Relaxed structures from a DFT study of the Ti adatom on Si-terminated C49 TiSi2(021)

They can include metastable forms and reference structures, such as a clean host or a free molecule. Learned potentials proposed many of the starting structures, and made any amorphous part.

A slab (Si60Ti31), relaxed in r2SCAN with the first 35 atoms held:
91
Lattice="8.8173 7.6398 0 -8.8173 7.6398 0 0 0 24" pbc="T T F"
Si -1.763 3.046 6.5
Si 1.764 3.046 6.5
Si -3.527 10.686 6.5
Si 0 10.686 6.5
Si 3.527 10.686 6.5
Si -7.054 7.56 6.866
Si -3.527 7.56 6.866
Si 0 7.56 6.866
Si 3.527 7.56 6.866
Si 7.054 7.56 6.866
Ti -3.527 4.977 7.518
Ti 0 4.977 7.518
Ti 3.527 4.976 7.518
Ti -1.763 12.616 7.518
Ti 1.763 12.616 7.518
Ti 0 1.678 7.794
Ti -5.29 9.318 7.794
Ti -1.763 9.318 7.794
Ti 1.763 9.318 7.794
Ti 5.29 9.318 7.794
Si -5.29 6.735 8.446
Si -1.764 6.735 8.446
Si 1.764 6.735 8.446
Si 5.29 6.735 8.446
Si 0 14.375 8.446
Si -1.763 3.609 8.812
Si 1.763 3.609 8.812
Si -3.527 11.248 8.812
Si 0 11.248 8.812
Si 3.527 11.248 8.812
Si -7.054 9.022 9.653
Si -3.527 9.022 9.653
Si 0 9.022 9.653
Si 3.527 9.022 9.653
Si 7.054 9.022 9.653
Si -3.531 5.892 10.035
Si -0.01 5.898 10.027
Si 3.527 5.902 10.032
Si -1.754 13.538 10.027
Si 1.767 13.532 10.035
Ti -3.532 3.318 10.669
Ti -0.004 3.319 10.665
Ti 3.527 3.318 10.675
Ti -1.759 10.959 10.665
Ti 1.768 10.958 10.669
Ti 0.005 0.031 10.983
Ti -5.29 7.671 10.99
Ti -1.769 7.671 10.983
Ti 1.761 7.67 10.981
Ti 5.293 7.67 10.981
Si -5.29 5.082 11.629
Si -1.777 5.084 11.618
Si 1.754 5.078 11.601
Si 5.3 5.078 11.602
Si 0.013 12.724 11.618
Si -1.772 2.004 12.001
Si 1.763 1.993 12
Si -3.527 9.633 12
Si 0.008 9.644 12.001
Si 3.527 9.647 12.021
Si -7.047 7.432 12.837
Si -3.534 7.432 12.837
Si -0.01 7.431 12.817
Si 7.064 7.432 12.818
Si 3.527 7.439 12.855
Si 3.527 4.233 13.182
Si -3.534 4.193 13.278
Si -0.033 4.206 13.252
Si -1.731 11.845 13.251
Si 1.771 11.833 13.278
Ti -0.014 1.602 13.833
Ti -1.749 9.242 13.832
Ti 1.765 9.224 13.869
Ti 5.288 9.224 13.869
Ti -5.29 9.271 13.872
Ti 1.7 6.021 14.01
Ti 5.354 6.021 14.011
Ti -5.29 6.022 14.099
Ti -1.772 6.02 14.085
Ti 0.009 13.66 14.086
Si 1.642 3.397 14.845
Si -1.774 3.49 14.805
Si -3.404 11.037 14.846
Si 0.011 11.13 14.805
Si 3.527 11.133 14.814
Si -7.06 7.694 15.133
Si -3.521 7.693 15.133
Si -0.012 7.665 15.121
Si 7.066 7.665 15.121
Si 3.527 7.493 15.21
Ti 3.528 4.751 15.657

A slab (Si60Ti31), relaxed in r2SCAN with the first 35 atoms held:
91
Lattice="8.8173 7.6398 0 -8.8173 7.6398 0 0 0 24" pbc="T T F"
Si -1.763 3.046 6.5
Si 1.764 3.046 6.5
Si -3.527 10.686 6.5
Si 0 10.686 6.5
Si 3.527 10.686 6.5
Si -7.054 7.56 6.866
Si -3.527 7.56 6.866
Si 0 7.56 6.866
Si 3.527 7.56 6.866
Si 7.054 7.56 6.866
Ti -3.527 4.977 7.518
Ti 0 4.977 7.518
Ti 3.527 4.976 7.518
Ti -1.763 12.616 7.518
Ti 1.763 12.616 7.518
Ti 0 1.678 7.794
Ti -5.29 9.318 7.794
Ti -1.763 9.318 7.794
Ti 1.763 9.318 7.794
Ti 5.29 9.318 7.794
Si -5.29 6.735 8.446
Si -1.764 6.735 8.446
Si 1.764 6.735 8.446
Si 5.29 6.735 8.446
Si 0 14.375 8.446
Si -1.763 3.609 8.812
Si 1.763 3.609 8.812
Si -3.527 11.248 8.812
Si 0 11.248 8.812
Si 3.527 11.248 8.812
Si -7.054 9.022 9.653
Si -3.527 9.022 9.653
Si 0 9.022 9.653
Si 3.527 9.022 9.653
Si 7.054 9.022 9.653
Si 0.006 5.887 10.049
Si 3.515 5.889 10.027
Si -1.761 13.531 10.029
Si 1.764 13.536 10.04
Si -3.522 5.893 10.052
Ti -1.759 10.943 10.64
Ti -3.525 3.325 10.682
Ti -0.007 3.324 10.682
Ti 3.521 3.308 10.651
Ti 1.769 10.965 10.673
Ti -0.012 0.024 10.976
Ti -5.286 7.676 10.986
Ti -1.758 7.673 10.994
Ti 1.771 7.665 10.983
Ti 5.288 7.668 10.977
Si -5.299 5.089 11.649
Si 1.779 5.062 11.649
Si 5.274 5.081 11.574
Si -0.006 12.705 11.613
Si -1.75 5.083 11.655
Si -1.769 1.993 12.024
Si 1.725 2 11.978
Si 0.04 9.621 11.971
Si 3.528 9.645 12.008
Si -3.529 9.672 12.018
Si -7.064 7.415 12.804
Si 0.029 7.4 12.823
Si 3.518 7.432 12.822
Si 7.046 7.415 12.842
Si -3.524 7.444 12.873
Si -1.864 11.806 13.198
Si 3.607 4.145 13.27
Si -3.522 4.218 13.302
Si 0.027 4.183 13.342
Si 1.762 11.861 13.326
Ti -5.374 9.205 13.755
Ti -1.688 9.22 13.751
Ti -0.007 1.576 13.875
Ti 1.771 9.248 13.877
Ti 5.288 9.234 13.878
Ti 5.255 6.019 13.99
Ti 0.016 13.653 14.017
Ti -1.78 6.049 14.116
Ti 1.812 5.986 14.124
Ti -5.274 6.057 14.118
Si 1.887 3.438 14.825
Si -1.766 3.516 14.833
Si -0.183 11.103 14.773
Si 3.529 11.155 14.821
Si 0.029 7.627 15.118
Si -7.072 7.65 15.104
Si 3.531 7.669 15.123
Ti -3.501 10.839 15.114
Si 7.049 7.587 15.21
Si -3.521 7.962 15.178
Si -1.811 12.779 15.683

A slab (Si60Ti31), relaxed in r2SCAN with the first 35 atoms held:
91
Lattice="8.8173 7.6398 0 -8.8173 7.6398 0 0 0 24" pbc="T T F"
Si -1.763 3.046 6.5
Si 1.764 3.046 6.5
Si -3.527 10.686 6.5
Si 0 10.686 6.5
Si 3.527 10.686 6.5
Si -7.054 7.56 6.866
Si -3.527 7.56 6.866
Si 0 7.56 6.866
Si 3.527 7.56 6.866
Si 7.054 7.56 6.866
Ti -3.527 4.977 7.518
Ti 0 4.977 7.518
Ti 3.527 4.976 7.518
Ti -1.763 12.616 7.518
Ti 1.763 12.616 7.518
Ti 0 1.678 7.794
Ti -5.29 9.318 7.794
Ti -1.763 9.318 7.794
Ti 1.763 9.318 7.794
Ti 5.29 9.318 7.794
Si -5.29 6.735 8.446
Si -1.764 6.735 8.446
Si 1.764 6.735 8.446
Si 5.29 6.735 8.446
Si 0 14.375 8.446
Si -1.763 3.609 8.812
Si 1.763 3.609 8.812
Si -3.527 11.248 8.812
Si 0 11.248 8.812
Si 3.527 11.248 8.812
Si -7.054 9.022 9.653
Si -3.527 9.022 9.653
Si 0 9.022 9.653
Si 3.527 9.022 9.653
Si 7.054 9.022 9.653
Si -3.526 5.9 10.044
Si -0.001 5.903 10.047
Si 3.524 5.897 10.04
Si -1.767 13.538 10.049
Si 1.766 13.547 10.045
Ti -3.529 3.313 10.659
Ti -0.004 3.323 10.655
Ti 3.518 3.333 10.664
Ti -1.76 10.972 10.664
Ti 1.78 10.974 10.665
Ti -0.004 0.031 10.992
Ti -5.269 7.676 11.009
Ti -1.778 7.667 10.994
Ti 1.77 7.665 10.993
Ti 5.284 7.666 10.993
Si -5.279 5.1 11.618
Si -1.768 5.083 11.609
Si 1.765 5.088 11.637
Si 5.276 5.086 11.646
Si 0.006 12.731 11.646
Si -3.549 9.62 11.939
Si 0.064 9.639 11.946
Si -1.769 2.009 12.004
Si 1.745 2.017 11.988
Si 3.527 9.636 12.006
Si -7.044 7.44 12.829
Si 3.52 7.417 12.845
Si 7.042 7.431 12.838
Si -0.002 7.464 12.885
Si -3.511 7.548 13.106
Si -3.532 4.206 13.265
Si -0.01 4.206 13.254
Si 3.527 4.211 13.312
Si -1.79 11.892 13.262
Si 1.807 11.859 13.285
Ti -1.693 9.341 13.622
Ti 0.002 1.613 13.844
Ti 5.282 9.243 13.847
Ti -5.324 9.299 13.78
Ti 1.755 9.258 13.871
Ti -1.751 5.994 14.024
Ti -5.293 6.016 14.068
Ti 1.723 6.035 14.11
Ti 5.286 6.009 14.148
Ti 0.021 13.725 14.095
Si 0.004 11.215 14.747
Si -1.776 3.511 14.79
Si 1.724 3.517 14.794
Si 3.56 11.157 14.814
Si -3.515 10.988 14.863
Si -6.955 7.708 15.134
Si 3.499 7.665 15.138
Si 7.049 7.688 15.13
Si -0.273 7.692 15.257
Ti -3.081 8.404 15.556
Si -0.997 9.748 16.22

A slab (Si60Ti31), relaxed in r2SCAN with the first 35 atoms held:
91
Lattice="8.8173 7.6398 0 -8.8173 7.6398 0 0 0 24" pbc="T T F"
Si -1.763 3.046 6.5
Si 1.764 3.046 6.5
Si -3.527 10.686 6.5
Si 0 10.686 6.5
Si 3.527 10.686 6.5
Si -7.054 7.56 6.866
Si -3.527 7.56 6.866
Si 0 7.56 6.866
Si 3.527 7.56 6.866
Si 7.054 7.56 6.866
Ti -3.527 4.977 7.518
Ti 0 4.977 7.518
Ti 3.527 4.976 7.518
Ti -1.763 12.616 7.518
Ti 1.763 12.616 7.518
Ti 0 1.678 7.794
Ti -5.29 9.318 7.794
Ti -1.763 9.318 7.794
Ti 1.763 9.318 7.794
Ti 5.29 9.318 7.794
Si -5.29 6.735 8.446
Si -1.764 6.735 8.446
Si 1.764 6.735 8.446
Si 5.29 6.735 8.446
Si 0 14.375 8.446
Si -1.763 3.609 8.812
Si 1.763 3.609 8.812
Si -3.527 11.248 8.812
Si 0 11.248 8.812
Si 3.527 11.248 8.812
Si -7.054 9.022 9.653
Si -3.527 9.022 9.653
Si 0 9.022 9.653
Si 3.527 9.022 9.653
Si 7.054 9.022 9.653
Si -3.527 5.907 10.049
Si 0.002 5.9 10.043
Si 3.524 5.891 10.04
Si -1.773 13.536 10.039
Si 1.772 13.554 10.04
Ti 1.782 10.979 10.645
Ti -3.531 3.316 10.654
Ti -0.004 3.323 10.66
Ti 3.516 3.321 10.678
Ti -1.763 10.966 10.661
Ti -0.001 0.03 10.992
Ti -5.274 7.672 11.046
Ti -1.778 7.675 11.001
Ti 1.769 7.666 10.984
Ti 5.281 7.666 10.983
Si -5.279 5.09 11.625
Si -1.771 5.087 11.611
Si 1.774 5.085 11.64
Si 5.275 5.078 11.644
Si -0.001 12.731 11.609
Si 0.064 9.655 11.936
Si -1.779 2.01 11.994
Si 1.746 2.002 12.004
Si -3.55 9.617 11.963
Si 3.526 9.643 12.001
Si 0.002 7.447 12.844
Si 3.52 7.423 12.833
Si 7.032 7.432 12.821
Si -7.058 7.428 12.863
Si -3.491 7.565 13.143
Si -0.011 4.213 13.25
Si 1.766 11.851 13.241
Si -3.518 4.203 13.267
Si 3.524 4.201 13.335
Si -1.772 11.884 13.253
Ti -1.655 9.351 13.643
Ti -0.037 1.628 13.835
Ti 5.281 9.242 13.84
Ti 1.752 9.26 13.842
Ti -5.358 9.293 13.888
Ti -1.743 5.991 14.039
Ti -5.289 5.997 14.062
Ti 5.285 6.007 14.117
Ti 1.724 6.051 14.107
Ti -0.025 13.675 14.073
Si -1.761 3.505 14.791
Si 1.694 3.539 14.817
Si -3.451 11.02 14.848
Si 3.522 11.138 14.776
Si 0.023 11.178 14.767
Si 3.514 7.672 15.126
Si 7.017 7.679 15.115
Si -7.207 7.696 15.198
Si -0.192 7.77 15.162
Ti -2.969 8.53 15.606
Si -5.134 7.656 16.056

A slab (Si60Ti31), relaxed in r2SCAN with the first 35 atoms held:
91
Lattice="8.8173 7.6398 0 -8.8173 7.6398 0 0 0 24" pbc="T T F"
Si -1.763 3.046 6.5
Si 1.764 3.046 6.5
Si -3.527 10.686 6.5
Si 0 10.686 6.5
Si 3.527 10.686 6.5
Si -7.054 7.56 6.866
Si -3.527 7.56 6.866
Si 0 7.56 6.866
Si 3.527 7.56 6.866
Si 7.054 7.56 6.866
Ti -3.527 4.977 7.518
Ti 0 4.977 7.518
Ti 3.527 4.976 7.518
Ti -1.763 12.616 7.518
Ti 1.763 12.616 7.518
Ti 0 1.678 7.794
Ti -5.29 9.318 7.794
Ti -1.763 9.318 7.794
Ti 1.763 9.318 7.794
Ti 5.29 9.318 7.794
Si -5.29 6.735 8.446
Si -1.764 6.735 8.446
Si 1.764 6.735 8.446
Si 5.29 6.735 8.446
Si 0 14.375 8.446
Si -1.763 3.609 8.812
Si 1.763 3.609 8.812
Si -3.527 11.248 8.812
Si 0 11.248 8.812
Si 3.527 11.248 8.812
Si -7.054 9.022 9.653
Si -3.527 9.022 9.653
Si 0 9.022 9.653
Si 3.527 9.022 9.653
Si 7.054 9.022 9.653
Si -3.53 5.891 10.036
Si -0.014 5.9 10.027
Si 3.541 5.9 10.027
Si -1.761 13.531 10.036
Si 1.764 13.528 10.042
Ti -3.526 3.318 10.668
Ti -0.005 3.312 10.656
Ti 3.532 3.312 10.656
Ti -1.764 10.958 10.668
Ti 1.764 10.957 10.67
Ti 0.001 0.025 10.993
Ti -5.291 7.665 10.993
Ti -1.77 7.672 10.985
Ti 1.763 7.678 10.973
Ti 5.297 7.672 10.985
Si 1.763 5.074 11.534
Si -5.29 5.077 11.632
Si -1.775 5.083 11.616
Si 5.301 5.083 11.616
Si 0 12.717 11.632
Si -1.759 1.999 12.007
Si 1.763 1.989 11.997
Si -3.531 9.639 12.007
Si -0.004 9.65 12.01
Si 3.531 9.65 12.01
Si -7.054 7.425 12.84
Si -3.527 7.427 12.836
Si -0.018 7.442 12.84
Si 3.545 7.442 12.841
Si 7.054 7.427 12.836
Si -0.008 4.186 13.234
Si 3.535 4.186 13.235
Si -3.526 4.195 13.29
Si -1.764 11.834 13.29
Si 1.763 11.84 13.287
Ti 1.763 9.252 13.847
Ti 0.006 1.609 13.865
Ti 1.763 6.013 13.868
Ti -5.296 9.248 13.864
Ti -1.769 9.248 13.855
Ti 5.296 9.248 13.855
Ti -5.284 6.015 14.097
Ti -1.751 6.001 14.073
Ti 5.278 6.001 14.074
Ti -0.006 13.655 14.098
Si -1.743 3.496 14.798
Si 1.762 3.636 14.836
Si -3.548 11.135 14.798
Si -0.004 11.121 14.806
Si 3.531 11.121 14.806
Si -7.054 7.662 15.136
Si -3.52 7.662 15.131
Si 7.047 7.662 15.131
Si 0.029 7.67 15.206
Si 3.498 7.67 15.206
Ti 1.763 6.262 16.276

A slab (Si60Ti31), relaxed in r2SCAN with the first 35 atoms held:
91
Lattice="8.8173 7.6398 0 -8.8173 7.6398 0 0 0 24" pbc="T T F"
Si -1.763 3.046 6.5
Si 1.764 3.046 6.5
Si -3.527 10.686 6.5
Si 0 10.686 6.5
Si 3.527 10.686 6.5
Si -7.054 7.56 6.866
Si -3.527 7.56 6.866
Si 0 7.56 6.866
Si 3.527 7.56 6.866
Si 7.054 7.56 6.866
Ti -3.527 4.977 7.518
Ti 0 4.977 7.518
Ti 3.527 4.976 7.518
Ti -1.763 12.616 7.518
Ti 1.763 12.616 7.518
Ti 0 1.678 7.794
Ti -5.29 9.318 7.794
Ti -1.763 9.318 7.794
Ti 1.763 9.318 7.794
Ti 5.29 9.318 7.794
Si -5.29 6.735 8.446
Si -1.764 6.735 8.446
Si 1.764 6.735 8.446
Si 5.29 6.735 8.446
Si 0 14.375 8.446
Si -1.763 3.609 8.812
Si 1.763 3.609 8.812
Si -3.527 11.248 8.812
Si 0 11.248 8.812
Si 3.527 11.248 8.812
Si -7.054 9.022 9.653
Si -3.527 9.022 9.653
Si 0 9.022 9.653
Si 3.527 9.022 9.653
Si 7.054 9.022 9.653
Si -3.521 5.892 10.028
Si -0.008 5.903 10.029
Si 3.527 5.903 10.037
Si -1.761 13.54 10.038
Si 1.763 13.538 10.025
Ti -3.519 3.294 10.637
Ti 1.748 10.943 10.643
Ti 0.006 3.325 10.656
Ti 3.531 3.335 10.676
Ti -1.766 10.971 10.675
Ti 0.019 0.032 10.99
Ti -5.27 7.659 11.006
Ti -1.794 7.663 11.01
Ti 1.751 7.676 10.983
Ti 5.297 7.673 10.993
Si -5.293 5.045 11.54
Si -1.766 5.08 11.601
Si 1.75 5.1 11.615
Si 5.294 5.095 11.642
Si 0.009 12.734 11.614
Si -1.741 2.018 12.004
Si 1.779 2.023 12.003
Si -3.527 9.603 11.998
Si -0.024 9.642 12.004
Si 3.517 9.661 11.999
Si -0.028 7.434 12.836
Si 3.507 7.447 12.816
Si 7.092 7.445 12.822
Si -7.027 7.474 12.864
Si -3.542 7.515 13.075
Si -3.512 4.175 13.203
Si 1.754 11.798 13.225
Si -0.008 4.199 13.263
Si 3.478 4.266 13.253
Si -1.724 11.883 13.272
Ti 1.727 9.234 13.845
Ti 5.297 9.247 13.816
Ti 0.05 1.617 13.873
Ti -5.314 5.92 13.886
Ti -5.283 9.325 13.902
Ti -1.764 9.294 13.903
Ti -1.765 5.983 14.037
Ti 1.735 6.051 14.093
Ti 5.299 6.128 14.072
Ti 0.053 13.684 14.099
Si -1.796 3.502 14.784
Si 1.722 3.543 14.809
Si 3.563 11.126 14.751
Si 0.042 11.164 14.797
Si -3.554 11.37 14.787
Si -0.095 7.637 15.141
Si 3.508 7.702 15.109
Si 7.104 7.703 15.116
Si -6.779 7.593 15.206
Ti -4.122 7.281 15.652
Si -3.454 9.528 15.985

A slab (Si60Ti31), relaxed in r2SCAN with the first 35 atoms held:
91
Lattice="8.8173 7.6398 0 -8.8173 7.6398 0 0 0 24" pbc="T T F"
Si -1.763 3.046 6.5
Si 1.764 3.046 6.5
Si -3.527 10.686 6.5
Si 0 10.686 6.5
Si 3.527 10.686 6.5
Si -7.054 7.56 6.866
Si -3.527 7.56 6.866
Si 0 7.56 6.866
Si 3.527 7.56 6.866
Si 7.054 7.56 6.866
Ti -3.527 4.977 7.518
Ti 0 4.977 7.518
Ti 3.527 4.976 7.518
Ti -1.763 12.616 7.518
Ti 1.763 12.616 7.518
Ti 0 1.678 7.794
Ti -5.29 9.318 7.794
Ti -1.763 9.318 7.794
Ti 1.763 9.318 7.794
Ti 5.29 9.318 7.794
Si -5.29 6.735 8.446
Si -1.764 6.735 8.446
Si 1.764 6.735 8.446
Si 5.29 6.735 8.446
Si 0 14.375 8.446
Si -1.763 3.609 8.812
Si 1.763 3.609 8.812
Si -3.527 11.248 8.812
Si 0 11.248 8.812
Si 3.527 11.248 8.812
Si -7.054 9.022 9.653
Si -3.527 9.022 9.653
Si 0 9.022 9.653
Si 3.527 9.022 9.653
Si 7.054 9.022 9.653
Si -3.509 5.902 10.049
Si 3.512 5.895 10.028
Si -1.762 13.537 10.024
Si 1.777 13.54 10.023
Si 0.001 5.902 10.051
Ti -3.523 3.331 10.676
Ti -0.006 3.339 10.681
Ti 3.517 3.315 10.657
Ti -1.758 10.942 10.652
Ti 1.768 10.968 10.682
Ti -0.017 0.022 10.967
Ti -5.289 7.668 10.989
Ti -1.758 7.675 11.001
Ti 1.77 7.665 11.001
Ti 5.293 7.667 10.973
Si -5.275 5.095 11.628
Si 5.275 5.088 11.603
Si 0.019 12.729 11.611
Si -1.745 5.093 11.668
Si 1.77 5.075 11.661
Si -1.768 2.002 11.997
Si 1.707 1.987 11.956
Si -3.526 9.639 11.997
Si 0.02 9.607 11.998
Si 3.538 9.622 11.998
Si -7.099 7.39 12.808
Si 3.561 7.394 12.839
Si 7.044 7.427 12.833
Si 0.015 7.406 12.854
Si -3.516 7.452 12.894
Si -1.759 11.853 13.056
Si 3.591 4.175 13.196
Si -3.514 4.227 13.307
Si 1.8 11.888 13.254
Si 0.04 4.202 13.368
Ti -5.394 9.187 13.694
Ti -0.011 1.594 13.833
Ti 5.291 9.254 13.838
Ti 1.81 9.236 13.875
Ti -1.738 9.281 13.861
Ti 1.815 6.012 14.13
Ti 5.354 5.989 14.082
Ti -5.281 6.052 14.102
Ti -1.782 6.068 14.145
Ti -0.066 13.631 14.091
Si -1.759 3.515 14.831
Si 0.15 11.008 14.772
Si 3.518 11.165 14.815
Si 1.897 3.386 14.859
Si -7.099 7.65 15.101
Si 3.59 7.642 15.138
Si 0.025 7.684 15.145
Si 7.047 7.738 15.132
Si -3.641 7.968 15.192
Ti -4.297 10.834 15.356
Si -1.96 11.753 15.38

A slab (Si60Ti31), relaxed in r2SCAN with the first 35 atoms held:
91
Lattice="8.8173 7.6398 0 -8.8173 7.6398 0 0 0 24" pbc="T T F"
Si -1.763 3.046 6.5
Si 1.764 3.046 6.5
Si -3.527 10.686 6.5
Si 0 10.686 6.5
Si 3.527 10.686 6.5
Si -7.054 7.56 6.866
Si -3.527 7.56 6.866
Si 0 7.56 6.866
Si 3.527 7.56 6.866
Si 7.054 7.56 6.866
Ti -3.527 4.977 7.518
Ti 0 4.977 7.518
Ti 3.527 4.976 7.518
Ti -1.763 12.616 7.518
Ti 1.763 12.616 7.518
Ti 0 1.678 7.794
Ti -5.29 9.318 7.794
Ti -1.763 9.318 7.794
Ti 1.763 9.318 7.794
Ti 5.29 9.318 7.794
Si -5.29 6.735 8.446
Si -1.764 6.735 8.446
Si 1.764 6.735 8.446
Si 5.29 6.735 8.446
Si 0 14.375 8.446
Si -1.763 3.609 8.812
Si 1.763 3.609 8.812
Si -3.527 11.248 8.812
Si 0 11.248 8.812
Si 3.527 11.248 8.812
Si -7.054 9.022 9.653
Si -3.527 9.022 9.653
Si 0 9.022 9.653
Si 3.527 9.022 9.653
Si 7.054 9.022 9.653
Si -3.533 5.892 10.028
Si 0 5.898 10.025
Si 3.524 5.9 10.038
Si -1.763 13.543 10.037
Si 1.772 13.543 10.03
Ti -3.535 3.294 10.637
Ti 0.016 3.303 10.643
Ti 3.53 3.331 10.675
Ti -1.767 10.974 10.676
Ti 1.758 10.965 10.656
Ti 0.013 0.036 10.983
Ti -5.26 7.663 11.01
Ti -1.784 7.659 11.006
Ti 1.745 7.672 10.991
Ti 5.284 7.673 10.993
Si -1.761 5.045 11.54
Si -5.288 5.079 11.601
Si 1.755 5.094 11.614
Si 5.287 5.095 11.642
Si 0.013 12.74 11.615
Si -1.754 2.021 11.999
Si 1.787 2.002 12.003
Si -3.527 9.603 11.998
Si -0.015 9.663 12.003
Si 3.505 9.658 12.004
Si -7.026 7.434 12.836
Si 3.488 7.445 12.822
Si 7.074 7.447 12.816
Si -0.027 7.474 12.864
Si -3.512 7.515 13.075
Si -3.542 4.175 13.204
Si 0.01 4.158 13.224
Si 3.488 4.243 13.273
Si 1.771 11.839 13.263
Si -1.714 11.906 13.253
Ti 0.037 1.594 13.845
Ti 5.284 9.247 13.816
Ti -1.739 5.92 13.887
Ti -5.29 9.294 13.902
Ti -1.77 9.325 13.902
Ti 1.714 9.257 13.873
Ti -5.289 5.983 14.037
Ti 1.71 6.044 14.099
Ti 5.282 6.128 14.072
Ti 0.029 13.69 14.093
Si -1.798 3.486 14.751
Si 1.721 3.524 14.798
Si 3.559 11.141 14.784
Si 0.041 11.183 14.81
Si -3.5 11.37 14.788
Si -6.959 7.637 15.142
Si 3.476 7.703 15.116
Si 7.073 7.701 15.109
Si -0.274 7.593 15.206
Ti -2.931 7.282 15.652
Si -3.601 9.528 15.985

A slab (Si60Ti31), relaxed in r2SCAN with the first 35 atoms held:
91
Lattice="8.8173 7.6398 0 -8.8173 7.6398 0 0 0 24" pbc="T T F"
Si -1.763 3.046 6.5
Si 1.764 3.046 6.5
Si -3.527 10.686 6.5
Si 0 10.686 6.5
Si 3.527 10.686 6.5
Si -7.054 7.56 6.866
Si -3.527 7.56 6.866
Si 0 7.56 6.866
Si 3.527 7.56 6.866
Si 7.054 7.56 6.866
Ti -3.527 4.977 7.518
Ti 0 4.977 7.518
Ti 3.527 4.976 7.518
Ti -1.763 12.616 7.518
Ti 1.763 12.616 7.518
Ti 0 1.678 7.794
Ti -5.29 9.318 7.794
Ti -1.763 9.318 7.794
Ti 1.763 9.318 7.794
Ti 5.29 9.318 7.794
Si -5.29 6.735 8.446
Si -1.764 6.735 8.446
Si 1.764 6.735 8.446
Si 5.29 6.735 8.446
Si 0 14.375 8.446
Si -1.763 3.609 8.812
Si 1.763 3.609 8.812
Si -3.527 11.248 8.812
Si 0 11.248 8.812
Si 3.527 11.248 8.812
Si -7.054 9.022 9.653
Si -3.527 9.022 9.653
Si 0 9.022 9.653
Si 3.527 9.022 9.653
Si 7.054 9.022 9.653
Si -3.522 5.895 10.049
Si -0.005 5.895 10.039
Si 3.527 5.894 10.041
Si -1.759 13.535 10.039
Si 1.758 13.535 10.049
Ti -3.526 3.326 10.668
Ti -0.01 3.327 10.668
Ti 3.527 3.326 10.661
Ti -1.753 10.966 10.667
Ti 1.763 10.966 10.668
Ti -0.005 0.024 10.988
Ti -5.29 7.67 10.98
Ti -1.759 7.664 10.988
Ti 1.762 7.669 10.981
Ti 5.292 7.668 10.981
Si -5.29 5.09 11.63
Si -1.747 5.082 11.646
Si 1.75 5.089 11.63
Si 5.304 5.089 11.63
Si -0.016 12.722 11.645
Si -1.77 2.003 12.001
Si 1.716 1.992 11.963
Si -3.479 9.632 11.962
Si 0.006 9.643 12.001
Si 3.527 9.653 11.998
Si 0.007 7.424 12.831
Si 3.527 7.436 12.824
Si 7.047 7.424 12.83
Si -7.064 7.433 12.867
Si -3.516 7.433 12.868
Si 3.527 4.23 13.2
Si -3.525 4.214 13.284
Si 1.761 11.854 13.283
Si 0.028 4.182 13.354
Si -1.791 11.822 13.353
Ti -5.29 9.246 13.653
Ti -0.018 1.603 13.843
Ti -1.745 9.243 13.843
Ti 1.767 9.252 13.835
Ti 5.287 9.252 13.835
Ti -5.291 6.04 14.096
Ti -1.769 6.028 14.101
Ti 1.782 6.02 14.099
Ti 5.272 6.02 14.099
Ti 0.005 13.667 14.1
Si 1.909 3.446 14.845
Si -1.782 3.505 14.819
Si -3.672 11.086 14.845
Si 0.018 11.144 14.818
Si 3.527 11.163 14.807
Si 0.008 7.673 15.125
Si 3.527 7.691 15.118
Si 7.046 7.672 15.125
Si -7.052 7.738 15.213
Si -3.53 7.739 15.213
Ti -5.291 9.379 16.128

A slab (Si60Ti31), relaxed in r2SCAN with the first 35 atoms held:
91
Lattice="8.8173 7.6398 0 -8.8173 7.6398 0 0 0 24" pbc="T T F"
Si -1.763 3.046 6.5
Si 1.764 3.046 6.5
Si -3.527 10.686 6.5
Si 0 10.686 6.5
Si 3.527 10.686 6.5
Si -7.054 7.56 6.866
Si -3.527 7.56 6.866
Si 0 7.56 6.866
Si 3.527 7.56 6.866
Si 7.054 7.56 6.866
Ti -3.527 4.977 7.518
Ti 0 4.977 7.518
Ti 3.527 4.976 7.518
Ti -1.763 12.616 7.518
Ti 1.763 12.616 7.518
Ti 0 1.678 7.794
Ti -5.29 9.318 7.794
Ti -1.763 9.318 7.794
Ti 1.763 9.318 7.794
Ti 5.29 9.318 7.794
Si -5.29 6.735 8.446
Si -1.764 6.735 8.446
Si 1.764 6.735 8.446
Si 5.29 6.735 8.446
Si 0 14.375 8.446
Si -1.763 3.609 8.812
Si 1.763 3.609 8.812
Si -3.527 11.248 8.812
Si 0 11.248 8.812
Si 3.527 11.248 8.812
Si -7.054 9.022 9.653
Si -3.527 9.022 9.653
Si 0 9.022 9.653
Si 3.527 9.022 9.653
Si 7.054 9.022 9.653
Si -3.532 5.895 10.039
Si 0 5.894 10.04
Si 3.532 5.895 10.039
Si -1.769 13.535 10.049
Si 1.769 13.535 10.049
Ti -3.537 3.326 10.668
Ti 0 3.325 10.66
Ti 3.537 3.326 10.668
Ti -1.764 10.965 10.668
Ti 1.764 10.965 10.668
Ti 0 0.03 10.98
Ti -5.286 7.663 10.988
Ti -1.765 7.668 10.981
Ti 1.765 7.668 10.981
Ti 5.286 7.663 10.988
Si -5.274 5.081 11.645
Si -1.777 5.088 11.63
Si 1.777 5.088 11.63
Si 5.274 5.081 11.645
Si 0 12.73 11.63
Si -1.811 1.991 11.963
Si 1.811 1.991 11.963
Si -3.521 9.642 12.001
Si 3.521 9.642 12.001
Si 0 9.652 11.998
Si -3.52 7.423 12.83
Si 0 7.434 12.823
Si 3.52 7.423 12.83
Si -7.043 7.432 12.868
Si 7.043 7.432 12.868
Si 0 4.229 13.2
Si -1.766 11.853 13.283
Si 1.766 11.853 13.283
Si -3.499 4.181 13.353
Si 3.499 4.181 13.353
Ti 0 1.605 13.654
Ti -5.272 9.242 13.843
Ti 5.272 9.242 13.843
Ti -1.76 9.251 13.835
Ti 1.76 9.251 13.835
Ti -5.296 6.027 14.1
Ti -1.745 6.018 14.099
Ti 1.745 6.018 14.099
Ti 5.296 6.027 14.1
Ti 0 13.679 14.096
Si -1.619 3.444 14.845
Si 1.619 3.444 14.844
Si -3.509 11.143 14.818
Si 3.509 11.143 14.818
Si 0 11.162 14.807
Si -3.519 7.671 15.125
Si 0 7.69 15.118
Si 3.519 7.671 15.125
Si -7.056 7.737 15.213
Si 7.056 7.737 15.213
Ti 0 1.737 16.128
